Relaxed point defects in GaLi7Nb8O16 (P-3m1)

Each is one defect in a periodic cell, named by the atoms that it adds and removes. Nearby atoms may have rearranged, and its site needn't be the most stable one. Unless it was free, the lattice is the bulk crystal's, which may come from another functional.

One interstitial H atom (Ga3HLi21Nb24O48, charge -1), loosely relaxed in r2SCAN:
97
Lattice="8.7648 5.0603 0 0 10.1207 0 0 0 10.8329" pbc="T T T"
Ga 0.235 0.141 0.045
Li 6.031 5.046 0.033
Li 0.003 5.107 0.016
Ga 2.966 5.076 0.02
Li 7.328 7.539 0.009
Li 1.425 7.648 0.004
Li 4.419 7.58 0.015
Ga 5.873 10.156 0.02
Li 7.384 12.828 0.035
Li 4.363 2.525 0.057
H 1.64 0.971 0.339
O 5.835 6.739 1.434
O 8.753 11.805 1.434
O 1.396 4.171 1.494
O 4.446 4.189 1.526
O 2.92 6.803 1.482
O 8.651 6.817 1.542
O 1.467 9.154 1.538
O 7.351 9.25 1.484
O 4.308 9.25 1.495
O 3.064 11.888 1.543
O 5.849 11.876 1.526
O 7.232 4.178 1.56
Nb 1.463 0.848 2.793
Nb 2.931 3.379 2.846
Nb 1.448 5.902 2.809
Nb 4.38 5.909 2.822
Nb 7.277 5.904 2.844
Nb 5.832 8.429 2.809
Nb 4.388 10.972 2.848
Nb 7.306 10.963 2.822
Nb 8.75 13.476 2.841
Nb 5.839 3.372 2.904
Nb 2.91 8.427 2.866
Nb 8.751 8.431 2.867
O 0.003 1.672 4.169
O 2.909 1.681 4.166
O 1.459 4.225 4.173
O 4.37 4.237 4.2
O 7.307 4.219 4.203
O 0.001 6.727 4.164
O 2.913 6.733 4.17
O 5.824 6.759 4.166
O 1.451 9.286 4.167
O 4.388 9.271 4.175
O 7.289 9.277 4.17
O 5.853 11.784 4.202
Li 1.448 2.506 5.388
Li 4.394 2.537 5.442
Li 2.917 5.054 5.434
Li 5.829 5.06 5.439
Li 8.758 5.057 5.388
Li 1.456 7.55 5.412
Li 4.368 7.591 5.422
Li 7.268 7.605 5.414
Li 2.896 10.121 5.387
Li 5.836 10.119 5.434
Li 8.757 10.106 5.423
Li 7.297 12.639 5.439
O 7.266 5.891 6.641
O 1.436 10.948 6.583
O 8.735 13.467 6.639
O 2.925 3.39 6.668
O 1.461 5.88 6.678
O 4.352 5.883 6.686
O 2.927 8.399 6.666
O 5.826 8.446 6.676
O 8.74 8.45 6.667
O 7.271 10.946 6.685
O 4.398 10.956 6.667
O 5.828 13.483 6.708
Nb 8.736 6.743 7.946
Nb 1.446 9.245 7.942
Nb 2.902 11.792 7.925
Nb 1.447 4.197 8.027
Nb 2.91 6.74 8.039
Nb 5.824 6.744 7.976
Nb 4.362 9.268 8.025
Nb 7.297 9.265 8.037
Nb 8.753 11.786 7.976
Nb 7.293 14.328 8.025
Nb 4.381 4.203 8.051
Nb 5.833 11.807 8.051
O 1.443 10.943 9.103
O 2.893 3.262 9.339
O 7.252 5.952 9.291
O 0.019 8.361 9.289
O 4.273 10.989 9.337
O 1.391 5.923 9.355
O 4.432 5.939 9.369
O 2.891 8.446 9.394
O 5.829 8.362 9.356
O 8.762 8.399 9.395
O 7.361 10.981 9.368
O 5.846 13.495 9.433
Li 1.486 2.666 10.77
Li 3.028 10.094 10.764

One interstitial H atom (Ga3HLi21Nb24O48, atomic moments summing to 0.8 μB), loosely relaxed in r2SCAN:
97
Lattice="8.7648 5.0603 0 0 10.1207 0 0 0 10.8329" pbc="T T T"
Ga 0.131 0.079 0.014
Li 4.376 2.529 0.03
Li 0.016 5.12 0.019
Ga 2.957 5.066 0.018
Li 5.914 5.051 0.029
Li 1.48 7.584 0.009
Li 4.438 7.581 0.018
Li 7.306 7.618 0.013
Ga 5.865 10.153 0.018
Li 7.328 12.722 0.029
H 1.484 0.867 0.304
O 5.819 6.741 1.431
O 8.746 11.789 1.43
O 2.992 1.727 1.48
O 1.384 4.162 1.485
O 4.435 4.183 1.496
O 7.277 4.204 1.471
O 2.904 6.793 1.482
O 8.643 6.796 1.517
O 1.444 9.152 1.516
O 4.294 9.242 1.486
O 7.336 9.239 1.482
O 5.837 11.872 1.495
Nb 1.446 0.837 2.792
Nb 2.915 3.363 2.817
Nb 1.437 5.889 2.806
Nb 4.369 5.9 2.811
Nb 7.268 5.903 2.829
Nb 5.817 8.424 2.806
Nb 4.367 10.967 2.818
Nb 7.292 10.957 2.81
Nb 8.745 13.467 2.827
Nb 5.837 3.372 2.858
Nb 2.895 8.417 2.855
Nb 8.736 8.42 2.855
O 2.905 1.679 4.143
O 1.452 4.21 4.159
O 4.369 4.22 4.168
O 7.298 4.213 4.174
O 2.904 6.723 4.163
O 5.814 6.748 4.156
O 8.751 6.728 4.162
O 1.439 9.273 4.16
O 4.372 9.273 4.159
O 7.276 9.274 4.162
O 5.838 11.793 4.169
O 8.75 11.783 4.155
Li 1.452 2.522 5.392
Li 4.396 2.538 5.422
Li 2.922 5.057 5.429
Li 5.833 5.061 5.436
Li 8.757 5.055 5.4
Li 1.457 7.56 5.418
Li 4.376 7.587 5.429
Li 7.277 7.602 5.419
Li 2.91 10.117 5.392
Li 5.841 10.124 5.429
Li 8.758 10.116 5.429
Li 7.299 12.642 5.435
O 1.452 10.958 6.594
O 2.936 3.405 6.673
O 5.848 3.376 6.72
O 1.469 5.904 6.7
O 4.381 5.897 6.707
O 7.289 5.898 6.672
O 2.944 8.407 6.681
O 5.85 8.442 6.699
O 8.755 8.464 6.681
O 4.416 10.961 6.673
O 7.296 10.966 6.706
O 8.752 13.486 6.67
Nb 2.921 11.805 7.926
Nb 0.001 1.699 7.964
Nb 1.46 4.216 8.035
Nb 5.856 6.746 8.014
Nb 0.005 6.756 8.013
Nb 1.474 9.266 7.962
Nb 4.383 9.273 8.034
Nb 7.31 14.339 8.048
Nb 4.396 4.213 8.057
Nb 2.93 6.751 8.053
Nb 7.316 9.279 8.052
Nb 5.849 11.818 8.057
O 1.477 10.967 9.128
O 2.907 3.276 9.338
O 4.291 10.997 9.337
O 0.018 3.355 9.405
O 5.848 3.377 9.441
O 1.406 5.945 9.373
O 4.452 5.941 9.388
O 7.336 5.923 9.389
O 0.034 8.45 9.388
O 5.854 8.368 9.373
O 2.915 8.457 9.404
O 7.372 11.002 9.389
Li 1.477 2.671 10.781
Li 3.043 10.075 10.777

One interstitial H atom (Ga8HLi56Nb64O128, charge +1), loosely relaxed in r2SCAN:
257
Lattice="-8.7648 -5.0603 -10.8329 -8.7648 -5.0603 10.8329 -14.608 5.0603 0" pbc="T T T"
O -11.688 -3.389 -9.419
O -14.616 -3.311 -9.352
O -21.857 -0.878 -9.359
O -19.052 -0.876 -9.36
Nb -16.083 -4.217 -8.042
Nb -13.152 -4.232 -8.043
Nb -10.225 -4.233 -8.043
Nb -23.373 -1.697 -8.043
Nb -20.454 -1.688 -7.99
Nb -17.539 -1.695 -8.042
Nb -14.624 -1.694 -7.988
Nb -21.904 0.843 -8.042
O -13.161 -5.901 -6.686
O -20.454 -3.385 -6.688
O -17.534 -3.374 -6.704
O -14.612 -3.386 -6.688
O -11.688 -3.385 -6.712
O -8.765 -3.387 -6.688
O -5.845 -3.374 -6.704
O -24.823 -0.841 -6.685
O -21.924 -0.839 -6.687
O -18.984 -0.837 -6.687
O -16.083 -0.838 -6.688
O -13.149 -0.843 -6.697
Li -17.533 -5.06 -5.421
Li -14.613 -5.062 -5.417
Li -11.688 -5.067 -5.414
Li -24.833 -2.531 -5.417
Li -21.913 -2.529 -5.42
Li -18.995 -2.529 -5.42
Li -16.078 -2.533 -5.417
Li -13.165 -2.529 -5.399
Li -10.211 -2.529 -5.403
Li -7.3 -2.533 -5.416
Li -4.386 -2.528 -5.417
Li -23.372 -0.003 -5.417
Li -20.453 0 -5.419
Li -17.537 0 -5.417
Li -14.624 -0.013 -5.399
Li -11.689 0.002 -5.413
O -14.609 -6.734 -4.154
O -24.844 -4.221 -4.154
O -21.903 -4.22 -4.155
O -19.002 -4.22 -4.156
O -16.061 -4.221 -4.155
O -13.159 -4.22 -4.156
O -10.217 -4.221 -4.156
O -7.316 -4.22 -4.155
O -23.374 -1.674 -4.154
O -17.532 -1.673 -4.154
O -11.688 -1.674 -4.159
O -5.845 -1.672 -4.154
O -18.983 0.841 -4.154
O -16.081 0.839 -4.156
O -13.14 0.84 -4.159
O -17.531 -6.745 -4.139
O -11.687 -6.746 -4.136
O -20.453 -1.684 -4.138
O -14.611 -1.685 -4.139
O -8.766 -1.685 -4.14
Nb -14.609 -8.432 -2.853
Nb -23.373 -3.372 -2.853
Nb -17.532 -3.372 -2.854
Nb -11.687 -3.372 -2.854
Nb -5.845 -3.371 -2.853
Nb -14.61 1.689 -2.854
Nb -21.919 -5.905 -2.802
Nb -18.985 -5.904 -2.804
Nb -16.076 -5.906 -2.802
Nb -13.142 -5.905 -2.799
Nb -10.232 -5.905 -2.799
Nb -26.295 -3.365 -2.798
Nb -20.452 -3.364 -2.802
Nb -14.61 -3.365 -2.799
Nb -8.766 -3.363 -2.799
Nb -21.907 -0.844 -2.8
Nb -18.998 -0.844 -2.8
Nb -16.065 -0.846 -2.799
Nb -13.153 -0.844 -2.8
Nb -10.221 -0.844 -2.801
Nb -7.312 -0.844 -2.799
Nb -4.378 -0.843 -2.799
Nb -17.532 1.696 -2.799
Nb -11.687 1.695 -2.8
O -16.012 -9.242 -1.484
O -20.452 -6.807 -1.481
O -14.61 -6.812 -1.484
O -27.816 -4.182 -1.482
O -24.774 -4.182 -1.483
O -21.968 -4.183 -1.48
O -18.937 -4.184 -1.481
O -16.132 -4.182 -1.485
O -13.09 -4.181 -1.484
O -10.285 -4.18 -1.483
O -7.247 -4.18 -1.484
O -23.372 -1.754 -1.483
O -17.533 -1.754 -1.484
O -11.687 -1.752 -1.487
O -5.845 -1.752 -1.482
O -19.051 0.879 -1.484
O -16.012 0.879 -1.483
O -13.207 0.88 -1.487
O -10.168 0.88 -1.487
O -7.365 0.879 -1.485
O -14.61 3.308 -1.484
O -23.375 -6.745 -1.417
O -17.531 -6.745 -1.418
O -11.688 -6.745 -1.416
O -20.453 -1.684 -1.416
O -14.609 -1.685 -1.417
O -8.767 -1.684 -1.418
O -2.923 -1.684 -1.416
Li -18.978 -7.589 -0.05
Li -17.524 -5.071 -0.051
Li -21.936 -7.592 -0.035
Li -16.066 -7.593 -0.009
Li -13.151 -7.589 -0.008
Li -29.219 -5.062 -0.007
Ga -26.304 -5.062 -0.016
Li -23.391 -5.073 -0.034
Ga -20.456 -5.057 -0.033
Ga -14.604 -5.06 -0.016
Li -11.689 -5.056 -0.008
Ga -8.77 -5.051 -0.016
Li -24.846 -2.523 -0.013
Li -21.911 -2.508 -0.034
Li -19 -2.507 -0.036
Li -16.06 -2.522 -0.012
Li -13.145 -2.526 -0.008
Li -10.229 -2.525 -0.007
Li -7.309 -2.528 -0.007
Li -4.385 -2.529 -0.008
Li -20.454 0.01 -0.008
Ga -17.528 0.008 -0.016
Li -14.605 0.003 -0.008
Ga -11.687 0.002 -0.012
Li -8.77 0.001 -0.007
Ga -5.852 -0.004 -0.015
Li -2.924 -0.009 -0.013
Li -16.068 2.531 -0.008
Li -13.147 2.529 -0.007
Li -10.23 2.529 -0.007
Li -7.314 2.527 -0.008
O -14.61 -8.434 1.408
O -23.388 -3.365 1.415
O -17.517 -3.364 1.414
O -11.688 -3.372 1.407
O -5.846 -3.373 1.408
O -14.609 1.687 1.407
O -8.768 1.687 1.408
O -17.526 -8.372 1.479
O -22.013 -5.96 1.468
O -18.892 -5.96 1.467
O -24.785 -5.939 1.481
O -16.121 -5.94 1.479
O -13.09 -5.936 1.474
O -10.29 -5.933 1.475
O -26.302 -3.304 1.475
O -20.453 -3.257 1.468
O -14.604 -3.304 1.474
O -8.768 -3.305 1.474
O -21.857 -0.869 1.481
O -19.05 -0.868 1.48
O -16.008 -0.872 1.475
O -13.206 -0.875 1.473
O -10.17 -0.876 1.474
O -7.365 -0.877 1.474
O -4.327 -0.882 1.476
O -17.531 1.755 1.474
O -11.689 1.753 1.473
O -16.128 4.179 1.474
H -20.454 -5.054 2.683
Nb -20.453 -6.827 2.78
Nb -17.517 -6.755 2.843
Nb -14.605 -6.755 2.791
Nb -11.692 -6.744 2.845
Nb -27.767 -4.214 2.79
Nb -24.853 -4.211 2.79
Nb -21.983 -4.177 2.781
Nb -18.924 -4.176 2.78
Nb -16.055 -4.211 2.789
Nb -13.139 -4.211 2.789
Nb -10.236 -4.208 2.79
Nb -7.302 -4.207 2.791
Nb -23.388 -1.675 2.79
Nb -20.454 -1.67 2.845
Nb -17.519 -1.675 2.79
Nb -14.605 -1.683 2.844
Nb -11.688 -1.691 2.789
Nb -8.768 -1.686 2.843
Nb -5.848 -1.696 2.79
Nb -13.154 0.848 2.79
Nb -10.224 0.847 2.789
Nb -18.998 0.853 2.792
Nb -16.062 0.851 2.79
Nb -17.531 3.369 2.845
O -18.99 -5.904 4.135
O -16.058 -5.898 4.144
O -13.158 -5.897 4.147
O -10.22 -5.893 4.148
O -26.301 -3.384 4.147
O -23.385 -3.367 4.121
O -20.452 -3.372 4.135
O -17.521 -3.367 4.12
O -14.605 -3.384 4.147
O -11.688 -3.371 4.128
O -8.768 -3.384 4.146
O -5.846 -3.372 4.13
O -21.925 -0.835 4.146
O -18.982 -0.834 4.146
O -16.077 -0.833 4.147
O -13.137 -0.836 4.146
O -10.238 -0.837 4.145
O -7.297 -0.838 4.146
O -17.531 1.676 4.147
O -14.609 1.687 4.128
Li -17.521 -5.072 5.43
Li -14.605 -5.059 5.416
Li -11.689 -5.056 5.415
Li -8.769 -5.054 5.416
Li -24.844 -2.524 5.419
Li -21.91 -2.51 5.434
Li -19 -2.515 5.433
Li -16.063 -2.524 5.417
Li -13.146 -2.527 5.413
Li -10.228 -2.527 5.412
Li -7.307 -2.528 5.414
Li -4.384 -2.53 5.417
Li -20.453 0.009 5.417
Li -17.529 0.005 5.417
Li -14.607 0.004 5.414
Li -11.688 0.002 5.411
O -11.689 -6.744 6.696
O -19.002 -4.22 6.673
O -16.061 -4.221 6.675
O -13.159 -4.219 6.679
O -10.219 -4.219 6.678
O -7.316 -4.221 6.678
O -23.375 -1.673 6.677
O -20.453 -1.684 6.693
O -17.532 -1.673 6.676
O -14.609 -1.684 6.694
O -11.688 -1.672 6.677
O -18.981 0.839 6.679
Nb -10.233 -5.904 8.034
Nb -17.531 -3.372 7.978
Nb -14.61 -3.364 8.032
Nb -11.688 -3.369 7.978
Nb -8.766 -3.364 8.031
Nb -21.907 -0.845 8.034
Nb -18.998 -0.846 8.034
Nb -16.064 -0.845 8.033
O -13.09 -4.178 9.349
O -10.287 -4.178 9.348
O -17.532 -1.753 9.348
O -20.453 -1.686 9.415
Ga -23.371 -0.003 10.818
